Relaxed structures from a DFT study of the Si vacancy at the Si core of the Frank partial of vacancy type in SiC (P63mc)

They can include metastable forms and reference structures, such as a clean host or a free molecule. Learned potentials proposed many of the starting structures, and made any amorphous part.

The defect in the dipole's cell (C360Si359, charge -1, net moment 1 μB), relaxed in r2SCAN:
719
Lattice="15.9459 -19.0004 0.0069 16.0182 19.0004 0.1043 0 0 12.3107" pbc="T T T"
Si 19.473 -8.433 0.047
C 14.198 -6.487 0.048
C 21.252 -8.998 0.051
C 19.481 -6.547 0.068
Si 15.985 -5.926 0.065
Si 21.236 -5.862 0.072
C 16.036 -4.057 0.099
C 21.252 -4 0.09
C 10.712 -3.707 0.064
Si 17.802 -3.43 0.103
Si 12.553 -3.335 0.098
C 17.883 -1.559 0.139
C 8.989 2.862 0.117
C 19.473 3.435 0.128
Si 10.736 3.743 0.15
Si 21.24 3.97 0.13
Si 16.036 4.055 0.142
C 10.689 5.602 0.113
Si 7.117 5.744 0.065
C 16.01 5.931 0.116
C 21.265 5.853 0.089
Si 12.459 6.373 0.114
Si 17.773 6.57 0.107
C 7.126 7.651 0.064
C 12.468 8.252 0.094
C 17.768 8.465 0.086
Si 10.66 8.679 0.085
Si 15.992 9.077 0.088
C 10.662 10.56 0.066
C 12.696 -1.51 0.179
Si 10.986 -0.871 0.23
Si 16.145 -0.93 0.151
Si 21.365 -0.853 0.155
C 16.133 0.934 0.181
C 21.214 0.934 0.176
Si 14.399 1.55 0.199
Si 19.547 1.565 0.189
C 14.295 3.41 0.155
C 11.047 0.918 0.288
Si 9.227 1.022 0.394
Si 6.354 0.231 1.222
C 4.49 -0.357 1.347
C 7.999 -3.317 1.405
C 2.626 -2.901 1.448
Si 4.455 -2.306 1.419
Si 0.781 0.324 1.432
C 25.092 0.525 1.45
C 16.777 -16.753 1.474
C 18.614 -14.201 1.521
C 13.225 -14.041 1.506
Si 15.024 -13.49 1.516
Si 20.404 -13.519 1.547
C 15.038 -11.571 1.543
C 9.723 -11.11 1.52
Si 13.282 -10.824 1.537
C 7.944 -8.389 1.502
Si 11.513 -8.147 1.539
C 6.165 -5.674 1.477
Si 7.97 -5.224 1.462
Si 27.116 0.558 1.526
C 6.347 2.284 1.478
Si 2.66 2.877 1.471
C 20.4 -11.59 1.573
Si 18.606 -10.996 1.561
C 18.598 -9.097 1.58
C 13.265 -8.931 1.555
C 23.924 -8.751 1.601
Si 16.831 -8.454 1.575
Si 22.118 -8.305 1.595
C 16.847 -6.566 1.6
C 22.118 -6.439 1.608
C 11.521 -6.265 1.555
Si 18.614 -5.931 1.61
Si 13.342 -5.83 1.589
Si 23.865 -5.709 1.601
C 18.653 -4.06 1.636
C 13.402 -3.982 1.633
C 23.844 -3.89 1.599
Si 15.189 -3.415 1.643
Si 20.406 -3.39 1.636
Si 9.819 -3.011 1.606
Si 25.491 -2.965 1.596
C 29.103 -2.932 1.577
Si 24.192 -1.101 1.566
C 30.883 -0.306 1.55
C 27.342 2.522 1.578
Si 29.172 3.023 1.586
Si 8.039 3.305 1.63
C 22.068 3.386 1.638
Si 23.833 3.724 1.579
C 8.028 5.216 1.616
C 23.922 5.609 1.599
C 18.64 5.934 1.649
Si 25.735 5.984 1.606
Si 9.777 6.095 1.643
Si 20.42 6.495 1.637
C 9.796 7.978 1.626
Si 7.981 8.372 1.605
C 15.123 8.423 1.631
C 20.417 8.387 1.62
Si 23.989 8.716 1.611
Si 13.33 8.94 1.629
Si 18.657 9.073 1.622
C 13.318 10.84 1.609
C 18.641 10.976 1.605
Si 11.509 11.297 1.603
Si 22.201 11.413 1.602
Si 16.858 11.632 1.604
C 11.494 13.212 1.593
C 16.84 13.556 1.586
Si 13.213 14.088 1.587
Si 18.637 14.173 1.578
Si 14.964 16.754 1.563
C 15.284 -1.552 1.687
C 20.508 -1.534 1.675
Si 13.558 -0.914 1.716
Si 18.752 -0.924 1.68
C 13.573 0.927 1.748
C 18.715 0.936 1.728
Si 16.98 1.564 1.718
C 11.681 3.32 1.701
C 16.898 3.441 1.684
Si 13.414 3.988 1.69
Si 18.648 4.056 1.672
C 13.372 5.84 1.657
Si 15.128 6.535 1.651
C 9.953 -1.18 1.798
Si 11.835 1.505 1.802
C 8.766 -0.069 2.042
C 7.282 -0.56 2.608
Si 7.181 -2.51 2.899
Si 3.562 0.305 2.92
C 14.034 -16.691 3.013
Si 15.867 -16.098 3.019
C 15.91 -14.173 3.05
Si 12.373 -13.302 3.049
Si 8.845 -7.851 3.04
C 8.833 -5.95 3.018
Si 5.312 -4.948 3.008
C 5.345 -3.003 2.969
C 1.714 -0.325 2.959
C 3.583 2.237 3.001
Si 5.402 2.907 3.026
Si 17.709 -13.556 3.063
C 17.715 -11.637 3.093
C 12.379 -11.386 3.072
Si 15.941 -10.968 3.087
Si 21.263 -10.886 3.121
Si 10.631 -10.573 3.06
C 15.936 -9.073 3.107
C 21.252 -8.998 3.128
C 10.599 -8.679 3.07
Si 14.179 -8.365 3.1
Si 19.473 -8.433 3.125
Si 24.797 -8.042 3.141
C 14.198 -6.487 3.125
C 19.482 -6.547 3.146
C 24.798 -6.172 3.14
Si 15.986 -5.926 3.142
Si 21.237 -5.863 3.149
Si 10.662 -5.571 3.093
Si 26.518 -5.267 3.138
C 10.711 -3.707 3.142
Si 22.996 -3.321 3.144
C 26.489 -3.339 3.133
Si 28.149 -2.333 3.112
C 23.176 -1.438 3.133
C 28.038 -0.266 3.066
Si 29.948 0.357 3.085
Si 24.519 1.263 3.084
C 24.674 3.08 3.13
Si 26.528 3.32 3.129
C 5.381 4.87 3.079
C 26.591 5.24 3.146
Si 7.116 5.744 3.142
Si 23.069 6.311 3.14
C 7.126 7.651 3.141
C 23.076 8.196 3.147
C 10.662 10.561 3.144
C 21.304 10.845 3.143
C 15.973 10.982 3.147
Si 14.173 11.552 3.144
Si 19.538 11.584 3.14
C 14.145 13.494 3.127
C 19.528 13.507 3.121
Si 15.926 14.188 3.122
C 15.899 16.118 3.103
Si 17.724 16.75 3.089
C 16.036 -4.057 3.176
C 21.257 -4.002 3.167
Si 17.803 -3.43 3.179
Si 12.553 -3.335 3.176
C 17.884 -1.56 3.213
Si 16.146 -0.932 3.226
Si 21.405 -0.88 3.192
Si 19.632 1.565 3.233
C 8.989 2.862 3.195
C 14.298 3.41 3.232
C 19.496 3.425 3.215
Si 10.736 3.744 3.227
Si 21.268 3.934 3.186
Si 16.039 4.055 3.219
C 10.688 5.602 3.19
C 21.277 5.831 3.177
C 16.011 5.93 3.194
Si 12.459 6.373 3.192
Si 17.774 6.569 3.185
C 12.467 8.252 3.171
C 17.768 8.464 3.165
Si 10.659 8.679 3.163
Si 21.321 8.949 3.154
Si 15.992 9.077 3.165
C 12.696 -1.51 3.256
Si 10.985 -0.871 3.308
C 16.136 0.931 3.254
Si 14.401 1.55 3.275
C 11.046 0.918 3.366
C 21.348 0.905 3.434
Si 9.227 1.022 3.472
Si 6.354 0.231 4.3
C 4.49 -0.357 4.424
Si 7.97 -5.224 4.539
C 7.999 -3.317 4.483
C 2.625 -2.901 4.525
Si 4.455 -2.306 4.497
Si 0.783 0.324 4.508
Si 2.66 2.877 4.548
C 16.779 -16.753 4.551
C 18.615 -14.201 4.598
C 13.232 -14.034 4.583
Si 15.029 -13.486 4.593
Si 20.404 -13.519 4.625
C 15.041 -11.568 4.62
C 9.731 -11.096 4.599
Si 18.607 -10.996 4.639
Si 13.283 -10.821 4.614
C 13.266 -8.929 4.631
C 7.944 -8.387 4.579
Si 11.513 -8.147 4.615
C 11.521 -6.264 4.632
C 6.165 -5.673 4.554
C 30.887 -0.305 4.626
C 25.33 0.434 4.551
Si 27.217 0.527 4.615
C 6.347 2.284 4.556
Si 14.968 16.755 4.64
C 20.4 -11.59 4.651
C 18.598 -9.097 4.657
C 23.924 -8.75 4.679
Si 16.83 -8.455 4.653
Si 22.118 -8.306 4.673
C 16.846 -6.566 4.678
C 22.118 -6.44 4.687
Si 18.613 -5.932 4.687
Si 13.342 -5.83 4.666
Si 23.866 -5.714 4.682
C 18.653 -4.062 4.712
C 13.402 -3.982 4.71
C 23.847 -3.897 4.684
Si 15.189 -3.415 4.719
Si 20.405 -3.395 4.71
Si 9.819 -3.011 4.684
Si 25.498 -2.981 4.678
C 29.107 -2.933 4.654
C 20.511 -1.538 4.739
Si 24.239 -1.106 4.653
Si 18.757 -0.927 4.748
C 27.37 2.525 4.658
Si 29.185 3.03 4.664
Si 8.038 3.305 4.707
Si 23.872 3.807 4.683
Si 18.653 4.05 4.749
C 8.028 5.216 4.694
C 23.934 5.652 4.679
C 13.372 5.84 4.734
C 18.642 5.93 4.726
Si 25.75 6.005 4.688
Si 9.777 6.095 4.721
Si 15.127 6.535 4.728
Si 20.42 6.497 4.709
C 9.796 7.979 4.704
Si 7.981 8.372 4.682
C 15.122 8.423 4.708
C 20.418 8.387 4.695
Si 23.991 8.72 4.686
Si 13.329 8.94 4.706
Si 18.657 9.074 4.699
C 13.318 10.841 4.686
C 18.641 10.976 4.683
Si 11.509 11.298 4.681
Si 22.201 11.414 4.678
Si 16.858 11.632 4.682
C 11.494 13.213 4.67
C 16.84 13.556 4.664
Si 13.214 14.088 4.664
Si 18.637 14.174 4.656
C 15.284 -1.552 4.763
Si 13.558 -0.915 4.792
C 13.574 0.926 4.823
C 18.739 0.935 4.78
Si 16.991 1.562 4.78
C 11.682 3.32 4.778
C 16.903 3.439 4.76
C 22.101 3.359 4.765
Si 13.415 3.988 4.766
C 9.952 -1.18 4.876
Si 11.835 1.505 4.878
Si 22.22 1.511 4.927
C 8.765 -0.07 5.12
C 7.282 -0.56 5.686
C 5.345 -3.002 6.046
Si 7.181 -2.51 5.977
C 1.714 -0.324 6.037
Si 3.562 0.305 5.998
Si 24.494 1.272 6.003
C 14.042 -16.69 6.093
Si 15.871 -16.096 6.097
C 15.912 -14.171 6.128
Si 17.711 -13.555 6.141
Si 12.382 -13.292 6.127
Si 10.636 -10.567 6.14
C 10.6 -8.675 6.149
Si 8.846 -7.849 6.117
C 8.833 -5.948 6.096
Si 5.312 -4.947 6.085
C 3.584 2.237 6.079
Si 5.402 2.907 6.104
C 17.716 -11.636 6.171
C 12.385 -11.379 6.15
Si 15.941 -10.967 6.165
Si 21.263 -10.886 6.198
C 15.936 -9.072 6.185
C 21.252 -8.998 6.206
Si 14.178 -8.364 6.177
Si 19.473 -8.433 6.202
Si 24.798 -8.043 6.22
C 14.198 -6.486 6.203
C 19.482 -6.546 6.224
C 24.8 -6.174 6.22
Si 15.985 -5.926 6.219
Si 21.237 -5.863 6.228
Si 10.663 -5.571 6.171
Si 26.521 -5.268 6.218
C 21.256 -3.999 6.246
C 10.712 -3.707 6.219
Si 22.994 -3.316 6.221
C 26.497 -3.339 6.215
Si 28.162 -2.334 6.193
C 23.165 -1.424 6.207
C 28.086 -0.271 6.157
Si 29.965 0.356 6.172
C 24.714 3.102 6.197
Si 26.548 3.332 6.206
C 5.381 4.87 6.157
C 26.606 5.256 6.222
Si 7.116 5.744 6.22
Si 23.072 6.331 6.222
C 7.126 7.652 6.219
C 23.076 8.207 6.226
C 12.467 8.252 6.249
C 17.768 8.464 6.241
Si 10.66 8.679 6.24
Si 21.32 8.955 6.23
Si 15.992 9.077 6.242
C 10.663 10.56 6.222
C 21.303 10.848 6.22
C 15.973 10.982 6.224
Si 14.173 11.552 6.221
Si 19.538 11.586 6.218
C 14.145 13.494 6.205
C 19.527 13.508 6.199
Si 15.926 14.188 6.2
C 15.9 16.118 6.181
Si 17.724 16.751 6.167
C 16.036 -4.057 6.253
Si 17.803 -3.431 6.255
Si 12.553 -3.335 6.253
C 17.886 -1.559 6.286
C 12.696 -1.51 6.333
Si 16.147 -0.932 6.3
Si 21.367 -0.903 6.291
C 16.142 0.932 6.323
Si 14.403 1.55 6.347
Si 19.564 1.55 6.344
C 8.989 2.862 6.272
C 14.297 3.409 6.308
C 19.498 3.423 6.296
Si 10.736 3.743 6.304
Si 21.255 3.987 6.286
Si 16.039 4.054 6.294
C 10.688 5.602 6.267
C 16.011 5.93 6.269
C 21.276 5.853 6.256
Si 12.459 6.373 6.269
Si 17.773 6.569 6.26
Si 10.985 -0.871 6.385
C 11.046 0.918 6.442
C 21.301 0.922 6.433
Si 9.226 1.022 6.549
Si 6.354 0.231 7.378
C 4.489 -0.357 7.503
C 16.781 -16.752 7.63
C 6.165 -5.672 7.632
Si 7.971 -5.223 7.617
C 8 -3.316 7.561
C 2.625 -2.9 7.604
Si 4.455 -2.305 7.575
Si 0.786 0.324 7.59
C 25.281 0.456 7.572
C 6.347 2.285 7.634
Si 2.661 2.878 7.627
C 18.616 -14.2 7.676
C 13.234 -14.034 7.661
Si 15.03 -13.486 7.672
Si 20.404 -13.519 7.703
C 15.042 -11.568 7.699
C 20.4 -11.589 7.729
C 9.731 -11.094 7.676
Si 18.607 -10.995 7.717
Si 13.285 -10.819 7.693
C 18.598 -9.096 7.735
C 13.266 -8.927 7.71
Si 16.83 -8.454 7.731
C 7.945 -8.383 7.657
Si 11.514 -8.145 7.694
C 11.521 -6.263 7.711
Si 13.342 -5.83 7.744
C 29.11 -2.935 7.735
Si 24.232 -1.098 7.721
C 30.896 -0.305 7.71
Si 27.194 0.531 7.671
C 27.371 2.524 7.734
Si 29.187 3.029 7.741
Si 23.88 3.803 7.745
C 11.495 13.212 7.75
C 16.839 13.557 7.742
Si 13.215 14.088 7.743
Si 18.637 14.174 7.734
Si 14.97 16.756 7.72
C 23.924 -8.751 7.757
Si 22.118 -8.306 7.751
C 16.845 -6.566 7.756
C 22.118 -6.439 7.764
Si 18.612 -5.933 7.765
Si 23.865 -5.711 7.759
C 18.65 -4.062 7.79
C 13.402 -3.981 7.788
C 23.846 -3.893 7.76
Si 15.189 -3.415 7.797
Si 20.401 -3.398 7.792
Si 9.82 -3.011 7.762
Si 25.497 -2.975 7.756
C 15.285 -1.551 7.839
C 20.499 -1.541 7.826
Si 18.742 -0.932 7.833
Si 8.039 3.305 7.785
C 16.897 3.44 7.837
C 22.097 3.366 7.831
Si 13.413 3.988 7.842
Si 18.645 4.055 7.829
C 8.028 5.216 7.772
C 23.934 5.652 7.752
C 13.371 5.84 7.811
C 18.639 5.934 7.802
Si 25.753 6.007 7.763
Si 9.777 6.095 7.798
Si 15.127 6.535 7.805
Si 20.414 6.51 7.789
C 9.796 7.978 7.782
Si 7.981 8.372 7.76
C 15.122 8.423 7.785
C 20.415 8.395 7.773
Si 23.992 8.725 7.766
Si 13.329 8.94 7.784
Si 18.654 9.078 7.776
C 13.318 10.84 7.764
C 18.64 10.978 7.76
Si 11.509 11.297 7.759
Si 22.201 11.416 7.756
Si 16.857 11.634 7.759
Si 13.558 -0.914 7.868
C 13.573 0.927 7.896
C 18.704 0.932 7.874
Si 16.969 1.563 7.866
C 11.68 3.32 7.854
C 9.953 -1.18 7.954
Si 11.834 1.505 7.953
Si 22.177 1.518 8.005
C 8.766 -0.069 8.198
C 7.283 -0.559 8.764
Si 24.474 1.275 9.041
C 5.345 -3.002 9.124
Si 7.181 -2.51 9.055
C 1.714 -0.324 9.119
Si 3.562 0.305 9.077
C 14.039 -16.69 9.171
Si 15.869 -16.097 9.175
C 15.912 -14.172 9.206
Si 17.71 -13.556 9.219
Si 12.379 -13.295 9.204
C 17.716 -11.637 9.249
C 12.384 -11.381 9.227
Si 15.941 -10.968 9.243
Si 10.635 -10.567 9.218
C 10.6 -8.675 9.227
Si 8.846 -7.849 9.197
C 8.833 -5.948 9.175
Si 10.663 -5.571 9.249
Si 5.312 -4.947 9.164
C 28.061 -0.269 9.228
Si 29.954 0.356 9.247
C 3.583 2.237 9.157
Si 5.402 2.907 9.182
C 5.381 4.87 9.235
Si 17.724 16.751 9.246
Si 21.263 -10.886 9.276
C 15.936 -9.073 9.263
C 21.251 -8.998 9.284
Si 14.178 -8.364 9.256
Si 19.473 -8.433 9.28
Si 24.797 -8.042 9.298
C 14.197 -6.486 9.281
C 19.481 -6.546 9.301
C 24.799 -6.173 9.297
Si 15.984 -5.926 9.298
Si 21.236 -5.862 9.306
Si 26.519 -5.267 9.295
C 16.034 -4.057 9.331
C 21.254 -4 9.324
C 10.712 -3.707 9.297
Si 17.8 -3.432 9.335
Si 12.554 -3.335 9.331
Si 22.99 -3.313 9.297
C 26.493 -3.339 9.292
Si 28.155 -2.332 9.27
C 23.156 -1.419 9.28
C 8.989 2.862 9.35
C 24.699 3.097 9.266
Si 26.54 3.327 9.279
C 26.601 5.251 9.298
C 10.689 5.602 9.345
Si 7.116 5.744 9.298
C 16.008 5.932 9.346
C 21.272 5.859 9.328
Si 23.071 6.332 9.298
Si 12.459 6.373 9.347
Si 17.77 6.572 9.338
C 7.126 7.651 9.297
C 23.075 8.208 9.303
C 12.468 8.252 9.327
C 17.766 8.467 9.318
Si 10.66 8.679 9.318
Si 21.319 8.957 9.309
Si 15.991 9.078 9.32
C 10.662 10.56 9.3
C 21.303 10.85 9.297
C 15.973 10.983 9.302
Si 14.173 11.552 9.3
Si 19.537 11.587 9.296
C 14.145 13.495 9.285
C 19.527 13.509 9.276
Si 15.926 14.189 9.279
C 15.9 16.118 9.262
C 17.879 -1.561 9.369
C 12.698 -1.509 9.411
Si 16.141 -0.931 9.381
Si 21.358 -0.901 9.378
C 16.123 0.932 9.403
Si 14.393 1.55 9.426
Si 19.541 1.554 9.429
C 14.292 3.41 9.385
C 19.49 3.428 9.37
Si 10.736 3.743 9.382
Si 21.247 3.995 9.361
Si 16.032 4.057 9.372
Si 10.986 -0.871 9.462
C 11.048 0.918 9.52
C 21.276 0.927 9.489
Si 9.228 1.022 9.627
Si 6.355 0.231 10.455
C 8 -3.316 10.639
C 4.49 -0.357 10.581
C 25.25 0.462 10.641
C 16.777 -16.753 10.709
C 13.23 -14.037 10.739
Si 15.027 -13.488 10.749
C 7.944 -8.387 10.736
C 6.165 -5.673 10.71
Si 7.971 -5.224 10.695
C 2.626 -2.901 10.682
Si 4.455 -2.306 10.653
Si 0.78 0.324 10.669
Si 27.166 0.533 10.744
C 6.348 2.284 10.711
Si 2.66 2.877 10.705
C 18.615 -14.201 10.754
Si 20.404 -13.519 10.781
C 15.04 -11.569 10.776
C 20.4 -11.59 10.806
C 9.73 -11.097 10.752
Si 18.606 -10.996 10.795
Si 13.283 -10.822 10.771
C 18.598 -9.097 10.813
C 13.266 -8.929 10.788
C 23.924 -8.751 10.834
Si 16.83 -8.455 10.809
Si 22.117 -8.306 10.828
Si 11.513 -8.147 10.773
C 16.845 -6.567 10.833
C 22.117 -6.439 10.842
C 11.521 -6.264 10.789
Si 18.612 -5.932 10.843
Si 13.342 -5.83 10.822
Si 23.864 -5.71 10.836
C 23.842 -3.892 10.836
Si 9.82 -3.011 10.839
Si 25.492 -2.974 10.832
C 29.104 -2.931 10.814
Si 24.22 -1.1 10.796
C 30.878 -0.306 10.79
C 27.361 2.521 10.809
Si 29.179 3.026 10.817
Si 23.865 3.804 10.816
C 8.028 5.215 10.849
C 23.93 5.651 10.826
Si 25.748 6.003 10.839
Si 7.981 8.372 10.838
C 20.415 8.396 10.849
Si 23.991 8.719 10.846
C 13.318 10.84 10.842
C 18.64 10.978 10.838
Si 11.509 11.297 10.837
Si 22.201 11.414 10.835
Si 16.857 11.633 10.837
C 11.494 13.212 10.827
C 16.839 13.557 10.82
Si 13.213 14.089 10.821
Si 18.637 14.174 10.812
Si 14.964 16.755 10.799
C 18.649 -4.062 10.869
C 13.402 -3.981 10.866
Si 15.189 -3.414 10.876
Si 20.4 -3.393 10.871
C 15.285 -1.551 10.92
C 20.496 -1.54 10.909
Si 13.558 -0.914 10.948
Si 18.742 -0.924 10.913
C 18.678 0.937 10.949
Si 16.957 1.565 10.942
Si 8.039 3.305 10.863
C 11.681 3.32 10.933
C 16.888 3.442 10.912
C 22.084 3.378 10.891
Si 13.413 3.988 10.922
Si 18.637 4.059 10.905
C 13.372 5.84 10.89
C 18.635 5.938 10.877
Si 9.777 6.095 10.876
Si 15.127 6.535 10.884
Si 20.412 6.51 10.867
C 9.796 7.978 10.859
C 15.123 8.423 10.863
Si 13.329 8.94 10.862
Si 18.654 9.077 10.854
C 9.954 -1.18 11.031
C 13.574 0.928 10.98
Si 11.834 1.506 11.034
Si 22.14 1.536 11.087
C 8.767 -0.069 11.275
C 7.283 -0.559 11.841
Si 7.181 -2.51 12.133
Si 24.399 1.289 12.093
C 14.029 -16.692 12.249
Si 5.312 -4.948 12.241
C 5.345 -3.003 12.202
C 1.713 -0.325 12.194
Si 3.562 0.305 12.153
C 3.583 2.237 12.234
Si 15.865 -16.099 12.253
C 15.908 -14.173 12.284
Si 17.708 -13.557 12.297
Si 12.373 -13.3 12.281
C 17.715 -11.638 12.326
C 12.38 -11.385 12.305
Si 15.94 -10.969 12.321
Si 10.631 -10.573 12.297
C 15.936 -9.074 12.341
C 10.599 -8.679 12.305
Si 14.178 -8.365 12.334
Si 8.845 -7.851 12.275
C 8.833 -5.949 12.252
Si 10.662 -5.571 12.327
Si 28.142 -2.334 12.349
C 28.01 -0.267 12.315
Si 29.938 0.358 12.33
Si 5.402 2.907 12.259
C 24.688 3.091 12.329
Si 26.522 3.322 12.35
C 5.381 4.87 12.312
C 15.899 16.118 12.338
Si 17.723 16.75 12.323
Si 21.263 -10.886 12.354
Si 24.797 -8.042 12.375
C 24.799 -6.173 12.373
Si 26.517 -5.268 12.372
Si 22.985 -3.308 12.372
C 26.488 -3.342 12.368
C 23.149 -1.421 12.355
C 26.595 5.244 12.374
Si 23.065 6.312 12.381
C 23.075 8.196 12.382
Si 21.32 8.949 12.388
C 21.303 10.845 12.376
C 15.973 10.982 12.38
Si 14.173 11.552 12.377
Si 19.538 11.585 12.374
C 14.145 13.494 12.361
C 19.528 13.507 12.354
Si 15.926 14.188 12.356
